Relaxed structures from a DFT study of Bi at the Σ5 (310)[001] symmetric tilt grain boundary in fcc Au

They can include metastable forms and reference structures, such as a clean host or a free molecule. Learned potentials proposed many of the starting structures, and made any amorphous part.

A periodic cell (Au74), relaxed in r2SCAN with the first 13 atoms held:
74
Lattice="4.1245 6.5214 0 -4.1245 6.5214 0 0 0 24.7819" pbc="T T T"
Au 1.026 4.708 0.21
Au -3.099 6.746 0.444
Au -0.873 2.308 0.667
Au -1.187 8.827 0.663
Au 1.033 7.198 1.321
Au -1.129 5.269 1.932
Au 3.186 5.262 1.931
Au -1.05 7.106 22.863
Au 3.113 7.107 22.861
Au 1.032 2.493 23.344
Au 1.032 8.75 23.654
Au -1.59 4.627 24.039
Au -0.486 11.145 24.031
Au 1.027 9.784 2.436
Au 1.038 3.201 2.595
Au -1.052 7.793 3.258
Au 3.119 7.791 3.26
Au -3.098 5.848 3.852
Au 1.035 5.835 3.871
Au -1.05 3.89 4.475
Au -1.013 10.413 4.51
Au 1.043 1.93 5.173
Au 1.021 8.467 5.163
Au -1.03 6.469 5.817
Au 3.092 6.493 5.828
Au 1.02 4.528 6.484
Au 1.041 11.043 6.497
Au -1.028 2.622 7.068
Au -1.035 9.108 7.151
Au -3.031 7.149 7.75
Au 0.964 7.155 7.748
Au 3.092 5.146 8.36
Au -1.035 5.176 8.473
Au 1.006 3.243 9.194
Au 1.055 9.759 9.206
Au 3.092 7.717 9.466
Au -1.031 7.838 9.812
Au -3.076 5.943 10.433
Au 1.007 5.935 10.429
Au -1.031 10.656 10.974
Au -1.038 4.238 11.214
Au 0.442 1.827 11.677
Au 1.629 8.332 11.684
Au -1.032 8.396 12.547
Au 1.144 4.226 13.01
Au 0.913 10.731 13.024
Au 3.099 6.276 13.109
Au -1.038 5.907 13.67
Au -3.137 7.888 14.352
Au 1.069 7.883 14.351
Au -1.03 3.336 14.838
Au -1.041 9.915 14.956
Au -3.122 5.312 15.619
Au 1.051 5.311 15.611
Au 3.092 7.258 16.217
Au -1.038 7.258 16.272
Au 1.015 2.695 16.913
Au 1.04 9.219 16.883
Au -1.026 4.632 17.551
Au -1.045 11.165 17.553
Au -3.102 6.586 18.209
Au 1.033 6.611 18.201
Au -1.047 2.028 18.879
Au -1.021 8.546 18.878
Au 1.029 3.973 19.538
Au 1.027 10.451 19.467
Au 3.026 5.924 20.149
Au -0.969 5.927 20.152
Au -3.098 7.917 20.748
Au 1.031 7.872 20.898
Au -1 9.803 21.55
Au -1.065 3.287 21.561
Au -3.096 5.339 21.869
Au 1.032 5.234 22.223

A periodic cell (Au73Bi), relaxed in r2SCAN with the first 13 atoms held:
74
Lattice="4.1245 6.5214 0 -4.1245 6.5214 0 0 0 24.7819" pbc="T T T"
Au 1.026 4.708 0.21
Au -3.099 6.746 0.444
Au -0.873 2.308 0.667
Au -1.187 8.827 0.663
Au 1.033 7.198 1.321
Au -1.129 5.269 1.932
Au 3.186 5.262 1.931
Au -1.05 7.106 22.863
Au 3.113 7.107 22.861
Au 1.032 2.493 23.344
Au 1.032 8.75 23.654
Au -1.59 4.627 24.039
Au -0.486 11.145 24.031
Au 1.028 9.782 2.402
Au 1.04 3.178 2.578
Au -1.048 7.785 3.24
Au 3.119 7.774 3.248
Au -3.102 5.827 3.835
Au 1.046 5.806 3.842
Au -1.052 3.842 4.437
Au -1 10.383 4.483
Au 1.033 8.424 5.147
Au 1.042 1.892 5.152
Au -1.027 6.406 5.742
Au 3.094 6.462 5.812
Au 1.011 4.464 6.424
Au 1.062 10.979 6.456
Au -1.017 2.56 7.066
Au -1.023 9.039 7.093
Au 0.882 7.049 7.718
Au -2.938 7.059 7.726
Au 3.088 5.034 8.271
Au -1.036 5.058 8.484
Au 1.054 3.255 9.239
Au 1.006 9.789 9.263
Bi 3.09 7.573 9.547
Au -1.023 7.893 9.808
Au -2.873 5.918 10.583
Au 0.809 5.898 10.57
Au -1.038 10.816 11.006
Au -1.04 4.04 11.293
Au 1.577 8.255 11.828
Au 0.414 1.718 11.86
Au -1.062 8.485 12.554
Au 1.127 4.226 13.055
Au 0.908 10.753 13.061
Au 3.078 6.243 13.411
Au -1.045 5.962 13.67
Au -3.087 7.93 14.486
Au 0.999 7.927 14.462
Au -1.039 3.366 14.858
Au -1.045 9.956 15.006
Au -3.11 5.327 15.66
Au 1.03 5.325 15.65
Au 3.082 7.281 16.268
Au -1.041 7.266 16.357
Au 1.037 9.25 16.945
Au 1.016 2.729 16.984
Au -1.027 4.644 17.584
Au -1.046 11.185 17.597
Au -3.11 6.598 18.244
Au 1.033 6.62 18.239
Au -1.05 2.04 18.908
Au -1.019 8.567 18.926
Au 1.032 10.47 19.503
Au 1.021 3.988 19.58
Au -0.97 5.934 20.174
Au 3.025 5.934 20.172
Au -3.099 7.925 20.765
Au 1.03 7.878 20.915
Au -1.071 3.288 21.579
Au -0.996 9.812 21.57
Au -3.096 5.354 21.887
Au 1.033 5.237 22.237

A periodic cell (Au74), relaxed in r2SCAN with the first 13 atoms held:
74
Lattice="4.1245 6.5214 0 -4.1245 6.5214 0 0 0 24.7819" pbc="T T T"
Au 1.026 4.708 0.21
Au -3.099 6.746 0.444
Au -0.873 2.308 0.667
Au -1.187 8.827 0.663
Au 1.033 7.198 1.321
Au -1.129 5.269 1.932
Au 3.186 5.262 1.931
Au -1.05 7.106 22.863
Au 3.113 7.107 22.861
Au 1.032 2.493 23.344
Au 1.032 8.75 23.654
Au -1.59 4.627 24.039
Au -0.486 11.145 24.031
Au 1.028 9.785 2.435
Au 1.039 3.204 2.595
Au -1.051 7.799 3.259
Au 3.119 7.796 3.259
Au 1.035 5.843 3.871
Au -3.096 5.856 3.851
Au -1.049 3.9 4.475
Au -1.012 10.422 4.509
Au 1.044 1.942 5.176
Au 1.024 8.48 5.165
Au -1.028 6.485 5.821
Au 3.093 6.511 5.826
Au 1.02 4.55 6.48
Au 1.045 11.065 6.492
Au -1.027 2.645 7.069
Au -1.032 9.122 7.149
Au -3.028 7.162 7.757
Au 0.965 7.168 7.757
Au 3.095 5.173 8.356
Au -1.035 5.214 8.504
Au 1.001 3.278 9.149
Au 1.063 9.793 9.164
Au 3.095 7.746 9.469
Au -1.029 7.84 9.83
Au -3.114 5.968 10.467
Au 1.047 5.961 10.46
Au -1.031 10.583 10.939
Au -1.037 4.317 11.248
Au 0.487 1.935 11.633
Au 1.591 8.438 11.639
Au -1.028 8.379 12.593
Au 3.107 6.336 12.837
Au 1.187 4.271 13.032
Au 0.874 10.768 13.049
Au -1.037 5.889 13.703
Au -3.187 7.826 14.317
Au 1.126 7.822 14.316
Au -1.027 3.304 14.821
Au -1.042 9.885 14.976
Au -3.116 5.287 15.647
Au 1.046 5.287 15.638
Au 3.094 7.231 16.234
Au -1.037 7.244 16.259
Au 1.01 2.662 16.895
Au 1.047 9.186 16.866
Au -1.025 4.606 17.561
Au -1.044 11.142 17.558
Au -3.096 6.57 18.219
Au 1.029 6.597 18.208
Au -1.045 2.014 18.886
Au -1.023 8.528 18.87
Au 1.032 3.956 19.534
Au 1.023 10.431 19.464
Au -0.967 5.912 20.156
Au 3.025 5.91 20.15
Au -3.095 7.908 20.753
Au 1.03 7.863 20.899
Au -1 9.796 21.548
Au -1.065 3.281 21.563
Au -3.096 5.33 21.867
Au 1.032 5.23 22.224

A slab (Au74Bi), relaxed in r2SCAN with the first 13 atoms held:
75
Lattice="4.1245 6.5214 0 -4.1245 6.5214 0 0 0 36.54" pbc="T T F"
Au -1.081 7.122 14.094
Au 3.123 7.103 14.099
Au 1.027 2.547 14.554
Au 1.032 8.751 14.861
Au -1.549 4.609 15.233
Au -0.486 11.129 15.25
Au 1.041 4.746 16.232
Au -3.088 6.739 16.375
Au -0.86 2.296 16.656
Au -1.196 8.816 16.657
Au 1.034 7.236 17.334
Au -1.137 5.313 17.918
Au 3.206 5.315 17.925
Bi 0.891 7.727 5.597
Au -1.034 9.775 6.447
Au 1.087 5.177 6.872
Au -3.253 5.198 6.983
Au -1.236 7.059 7.301
Au 3.13 7.199 7.359
Au 0.908 2.598 8.034
Au 1.214 9.131 8.074
Au -1 4.602 8.712
Au -1.135 11.127 8.918
Au -3.102 6.61 9.429
Au 0.975 6.626 9.459
Au -1.036 2.006 10.116
Au -1.024 8.527 10.078
Au 1.033 10.433 10.633
Au 0.989 3.96 10.785
Au -1.007 5.918 11.362
Au 3.017 5.931 11.401
Au -3.092 7.898 11.983
Au 1.016 7.874 12.128
Au -1.065 3.276 12.761
Au -1.017 9.808 12.761
Au -3.1 5.3 13.082
Au 1.006 5.268 13.454
Au 1.035 9.826 18.417
Au 1.037 3.225 18.588
Au -1.046 7.831 19.272
Au 3.116 7.833 19.27
Au -3.087 5.889 19.86
Au 1.034 5.872 19.872
Au -1.043 3.933 20.481
Au -1.01 10.459 20.487
Au 1.039 1.979 21.179
Au 1.033 8.517 21.169
Au -1.025 6.534 21.849
Au 3.096 6.535 21.835
Au 1.023 4.597 22.469
Au 1.049 11.113 22.484
Au -1.026 2.65 23.102
Au -1.029 9.167 23.109
Au -3.083 7.217 23.781
Au 1.03 7.217 23.78
Au 3.1 5.225 24.408
Au -1.029 5.254 24.477
Au 1.017 3.305 25.074
Au 1.055 9.823 25.088
Au 3.095 7.857 25.691
Au -1.026 7.823 25.789
Au -3.085 5.924 26.4
Au 1.029 5.92 26.397
Au -1.031 10.418 26.998
Au -1.027 4.188 27.153
Au 0.964 2.019 27.584
Au 1.103 8.533 27.592
Au 3.092 6.427 28.268
Au 1.268 4.403 29.138
Au 0.8 10.928 29.131
Au -1.027 8.741 29.475
Au -1.031 2.742 29.601
Au -1.027 5.721 29.76
Au -3.26 7.221 30.044
Au 1.204 7.22 30.057

A slab (Au73Bi), relaxed in r2SCAN with the first 13 atoms held:
74
Lattice="4.1245 6.5214 0 -4.1245 6.5214 0 0 0 36.54" pbc="T T F"
Au -1.081 7.122 14.094
Au 3.123 7.103 14.099
Au 1.027 2.547 14.554
Au 1.032 8.751 14.861
Au -1.549 4.609 15.233
Au -0.486 11.129 15.25
Au 1.041 4.746 16.232
Au -3.088 6.739 16.375
Au -0.86 2.296 16.656
Au -1.196 8.816 16.657
Au 1.034 7.236 17.334
Au -1.137 5.313 17.918
Au 3.206 5.315 17.925
Bi -1.012 9.867 6.127
Au -3.123 5.269 7.007
Au 1.093 5.283 6.979
Au -1.017 7.091 7.391
Au 3.115 7.153 7.531
Au 1.015 2.5 7.933
Au 1.089 9.028 7.929
Au -0.997 4.49 8.656
Au -1.044 11.022 8.873
Au -3.036 6.577 9.498
Au 1.003 6.608 9.486
Au -1.017 2.026 10.036
Au -1.013 8.531 10.149
Au 1.072 10.41 10.673
Au 1.014 3.953 10.765
Au -0.973 5.89 11.37
Au 3.034 5.891 11.362
Au -3.124 7.906 11.988
Au 1.051 7.844 12.127
Au -1.067 3.268 12.751
Au -0.993 9.795 12.774
Au -3.096 5.323 13.093
Au 1.015 5.26 13.465
Au 1.036 9.825 18.419
Au 1.034 3.228 18.587
Au -1.047 7.833 19.271
Au 3.114 7.836 19.271
Au -3.089 5.891 19.86
Au 1.033 5.873 19.872
Au -1.045 3.939 20.481
Au -1.011 10.464 20.489
Au 1.039 1.985 21.177
Au 1.03 8.524 21.173
Au -1.025 6.539 21.85
Au 3.093 6.543 21.834
Au 1.021 4.603 22.471
Au 1.048 11.121 22.485
Au -1.025 2.658 23.102
Au -1.031 9.173 23.11
Au -3.085 7.224 23.778
Au 1.029 7.225 23.781
Au 3.098 5.233 24.41
Au -1.028 5.263 24.482
Au 1.016 3.314 25.077
Au 1.053 9.834 25.087
Au 3.096 7.868 25.691
Au -1.028 7.835 25.791
Au -3.085 5.937 26.4
Au 1.028 5.934 26.4
Au -1.03 10.431 27
Au -1.028 4.203 27.158
Au 0.962 2.031 27.587
Au 1.106 8.55 27.591
Au 3.095 6.443 28.27
Au 1.269 4.419 29.137
Au 0.798 10.943 29.135
Au -1.028 8.758 29.477
Au -1.029 2.759 29.606
Au -1.028 5.737 29.763
Au -3.259 7.236 30.05
Au 1.203 7.236 30.055

A slab (Au73Bi), relaxed in r2SCAN with the first 13 atoms held:
74
Lattice="4.1245 6.5214 0 -4.1245 6.5214 0 0 0 36.54" pbc="T T F"
Au -1.081 7.122 14.094
Au 3.123 7.103 14.099
Au 1.027 2.547 14.554
Au 1.032 8.751 14.861
Au -1.549 4.609 15.233
Au -0.486 11.129 15.25
Au 1.041 4.746 16.232
Au -3.088 6.739 16.375
Au -0.86 2.296 16.656
Au -1.196 8.816 16.657
Au 1.034 7.236 17.334
Au -1.137 5.313 17.918
Au 3.206 5.315 17.925
Au -1.027 9.871 6.51
Au -3.128 5.256 7.002
Au 1.084 5.257 6.986
Au -1.02 7.157 7.406
Au 3.106 7.126 7.492
Au 0.933 2.517 7.986
Au 1.156 9.044 7.962
Au -1.011 4.517 8.659
Au -1.04 11.133 8.945
Au -3.022 6.592 9.478
Au 0.981 6.623 9.469
Au -1.025 2.016 10.056
Au -1.018 8.558 10.118
Au 1.073 10.422 10.669
Au 1.005 3.961 10.754
Au -0.976 5.901 11.369
Au 3.016 5.931 11.404
Au -3.106 7.909 11.98
Au 1.027 7.861 12.123
Au -1.062 3.268 12.742
Au -1.003 9.805 12.766
Au -3.094 5.321 13.092
Au 1.01 5.261 13.465
Au 1.035 9.823 18.426
Au 1.035 3.223 18.588
Au -1.047 7.827 19.268
Au 3.112 7.83 19.268
Au -3.089 5.885 19.861
Au 1.032 5.866 19.87
Au -1.047 3.93 20.479
Au -1.01 10.455 20.482
Au 1.035 1.968 21.177
Au 1.027 8.515 21.174
Au -1.028 6.528 21.842
Au 3.09 6.527 21.834
Au 1.022 4.586 22.464
Au 1.041 11.099 22.496
Au -1.03 2.633 23.097
Au -1.035 9.152 23.108
Au -3.088 7.203 23.784
Au 1.026 7.2 23.782
Au 3.104 5.21 24.408
Au -1.05 5.242 24.458
Au 1.009 3.301 25.051
Au 1.057 9.782 25.11
Au 3.09 7.832 25.706
Au -1.026 7.792 25.779
Au -3.13 5.926 26.428
Au 1.031 5.892 26.386
Au -1.014 10.393 26.977
Au -1.05 4.157 27.102
Au 0.973 2.017 27.553
Au 1.111 8.427 27.648
Au 2.999 6.362 28.4
Au 0.833 10.94 29.075
Au 1.273 4.306 29.165
Au -0.963 8.739 29.482
Au -1.021 2.772 29.592
Au -0.983 5.779 29.595
Au -3.231 7.252 30.004
Bi 1.266 7.226 30.512

A slab (Au73Bi), relaxed in r2SCAN with the first 13 atoms held:
74
Lattice="4.1245 6.5214 0 -4.1245 6.5214 0 0 0 36.54" pbc="T T F"
Au -1.081 7.122 14.094
Au 3.123 7.103 14.099
Au 1.027 2.547 14.554
Au 1.032 8.751 14.861
Au -1.549 4.609 15.233
Au -0.486 11.129 15.25
Au 1.041 4.746 16.232
Au -3.088 6.739 16.375
Au -0.86 2.296 16.656
Au -1.196 8.816 16.657
Au 1.034 7.236 17.334
Au -1.137 5.313 17.918
Au 3.206 5.315 17.925
Au -1.03 9.875 6.51
Au -3.131 5.258 7.004
Au 1.079 5.26 6.988
Au -1.024 7.157 7.408
Au 3.103 7.128 7.493
Au 0.932 2.518 7.987
Au 1.151 9.045 7.965
Au -1.014 4.516 8.66
Au -1.045 11.133 8.945
Au -3.026 6.593 9.479
Au 0.979 6.624 9.47
Au -1.028 2.017 10.058
Au -1.021 8.558 10.12
Au 1.07 10.424 10.669
Au 1.002 3.962 10.759
Au -0.977 5.901 11.369
Au 3.013 5.93 11.404
Au -3.108 7.909 11.981
Au 1.025 7.863 12.123
Au -1.065 3.269 12.745
Au -1.004 9.805 12.769
Au -3.095 5.321 13.091
Au 1.01 5.262 13.467
Au 1.036 9.818 18.43
Au 1.032 3.227 18.586
Au -1.049 7.83 19.267
Au 3.118 7.829 19.269
Au -3.087 5.882 19.858
Au 1.034 5.861 19.874
Au -1.049 3.929 20.488
Au -1.012 10.451 20.481
Au 1.035 1.979 21.174
Au 1.04 8.495 21.177
Au -1.02 6.529 21.831
Au 3.092 6.521 21.836
Au 1.03 4.582 22.479
Au 1.022 11.091 22.48
Au -1.028 2.621 23.116
Au -1.016 9.15 23.099
Au -3.087 7.196 23.753
Au 1.045 7.175 23.828
Au -1.055 5.233 24.423
Au 3.109 5.226 24.468
Au 1.058 3.3 25.068
Au 1.061 9.775 25.087
Au -1.037 7.887 25.778
Au 3.195 7.877 25.773
Au -3.01 5.942 26.412
Bi 0.994 5.894 26.674
Au -1.084 4.042 27.141
Au -0.869 10.422 27.131
Au 1.111 2.093 27.69
Au 1.202 8.581 27.723
Au 3.37 6.418 28.442
Au 1.031 10.949 29.336
Au 1.565 4.386 29.473
Au -0.786 2.785 29.724
Au -0.794 8.753 29.661
Au -0.774 5.732 29.909
Au 1.461 7.25 30.181
Au -3.003 7.266 30.189

A slab (Au74Bi), relaxed in r2SCAN with the first 13 atoms held:
75
Lattice="4.1245 6.5214 0 -4.1245 6.5214 0 0 0 36.54" pbc="T T F"
Au -1.081 7.122 14.094
Au 3.123 7.103 14.099
Au 1.027 2.547 14.554
Au 1.032 8.751 14.861
Au -1.549 4.609 15.233
Au -0.486 11.129 15.25
Au 1.041 4.746 16.232
Au -3.088 6.739 16.375
Au -0.86 2.296 16.656
Au -1.196 8.816 16.657
Au 1.034 7.236 17.334
Au -1.137 5.313 17.918
Au 3.206 5.315 17.925
Bi -1.038 3.394 6.035
Au -1.041 9.936 6.497
Au -3.086 5.252 6.91
Au 1.012 5.259 6.887
Au 3.085 7.054 7.304
Au -1.036 7.143 7.38
Au 0.949 2.405 7.927
Au 1.101 8.947 7.928
Au -1.014 4.539 8.803
Au -1.056 11.228 8.925
Au -3.06 6.556 9.491
Au 0.982 6.603 9.478
Au -1.051 8.571 10.001
Au -1.032 1.989 10.063
Au 1.027 10.379 10.675
Au 1.021 3.937 10.762
Au -0.98 5.877 11.377
Au 3.001 5.947 11.435
Au -3.074 7.907 11.978
Au 0.984 7.867 12.121
Au -1.074 3.249 12.756
Au -1.015 9.807 12.757
Au -3.097 5.315 13.09
Au 1.007 5.26 13.468
Au 1.034 9.825 18.417
Au 1.036 3.224 18.586
Au -1.045 7.833 19.271
Au 3.115 7.833 19.271
Au -3.085 5.89 19.859
Au 1.032 5.87 19.871
Au -1.045 3.935 20.483
Au -1.01 10.462 20.484
Au 1.037 1.983 21.177
Au 1.032 8.521 21.173
Au -1.025 6.537 21.847
Au 3.094 6.536 21.835
Au 1.021 4.598 22.469
Au 1.047 11.116 22.484
Au -1.026 2.65 23.105
Au -1.032 9.168 23.108
Au -3.086 7.218 23.778
Au 1.029 7.218 23.782
Au 3.096 5.226 24.41
Au -1.03 5.254 24.476
Au 1.016 3.306 25.076
Au 1.052 9.825 25.086
Au 3.095 7.859 25.695
Au -1.029 7.824 25.784
Au -3.087 5.925 26.399
Au 1.026 5.922 26.399
Au -1.032 10.418 27
Au -1.03 4.188 27.151
Au 0.967 2.016 27.585
Au 1.096 8.534 27.59
Au 3.093 6.428 28.269
Au 1.263 4.405 29.133
Au 0.799 10.929 29.131
Au -1.03 8.745 29.482
Au -1.032 2.743 29.597
Au -1.03 5.727 29.756
Au -3.264 7.223 30.05
Au 1.204 7.222 30.055

A slab (Au74), relaxed in r2SCAN with the first 13 atoms held:
74
Lattice="4.1245 6.5214 0 -4.1245 6.5214 0 0 0 36.54" pbc="T T F"
Au -1.081 7.122 14.094
Au 3.123 7.103 14.099
Au 1.027 2.547 14.554
Au 1.032 8.751 14.861
Au -1.549 4.609 15.233
Au -0.486 11.129 15.25
Au 1.041 4.746 16.232
Au -3.088 6.739 16.375
Au -0.86 2.296 16.656
Au -1.196 8.816 16.657
Au 1.034 7.236 17.334
Au -1.137 5.313 17.918
Au 3.206 5.315 17.925
Au -1.028 9.875 6.516
Au -3.127 5.258 7.005
Au 1.081 5.259 6.986
Au -1.021 7.159 7.408
Au 3.104 7.126 7.489
Au 0.928 2.518 7.982
Au 1.158 9.045 7.961
Au -1.011 4.517 8.66
Au -1.043 11.139 8.949
Au -3.024 6.596 9.478
Au 0.981 6.627 9.469
Au -1.026 2.018 10.057
Au -1.02 8.562 10.116
Au 1.073 10.424 10.668
Au 1.002 3.963 10.756
Au -0.977 5.903 11.367
Au 3.013 5.934 11.407
Au -3.106 7.91 11.979
Au 1.024 7.864 12.123
Au -1.064 3.269 12.745
Au -1.005 9.808 12.767
Au -3.094 5.322 13.091
Au 1.008 5.263 13.467
Au 1.034 9.824 18.42
Au 1.035 3.226 18.587
Au -1.047 7.83 19.271
Au 3.114 7.832 19.271
Au -3.087 5.889 19.86
Au 1.032 5.87 19.872
Au -1.045 3.935 20.482
Au -1.011 10.46 20.486
Au 1.037 1.981 21.176
Au 1.03 8.52 21.172
Au -1.025 6.537 21.849
Au 3.093 6.539 21.835
Au 1.021 4.599 22.47
Au 1.046 11.118 22.484
Au -1.026 2.655 23.103
Au -1.032 9.171 23.107
Au -3.085 7.221 23.778
Au 1.028 7.223 23.781
Au 3.096 5.231 24.41
Au -1.029 5.259 24.478
Au 1.015 3.311 25.076
Au 1.052 9.83 25.087
Au 3.095 7.864 25.693
Au -1.029 7.831 25.786
Au -3.086 5.932 26.399
Au 1.027 5.929 26.399
Au -1.031 10.426 27
Au -1.029 4.196 27.153
Au 0.966 2.025 27.586
Au 1.099 8.543 27.591
Au 3.094 6.436 28.269
Au 1.267 4.413 29.136
Au 0.797 10.936 29.134
Au -1.029 8.755 29.483
Au -1.031 2.751 29.599
Au -1.029 5.733 29.752
Au -3.261 7.231 30.048
Au 1.202 7.231 30.053
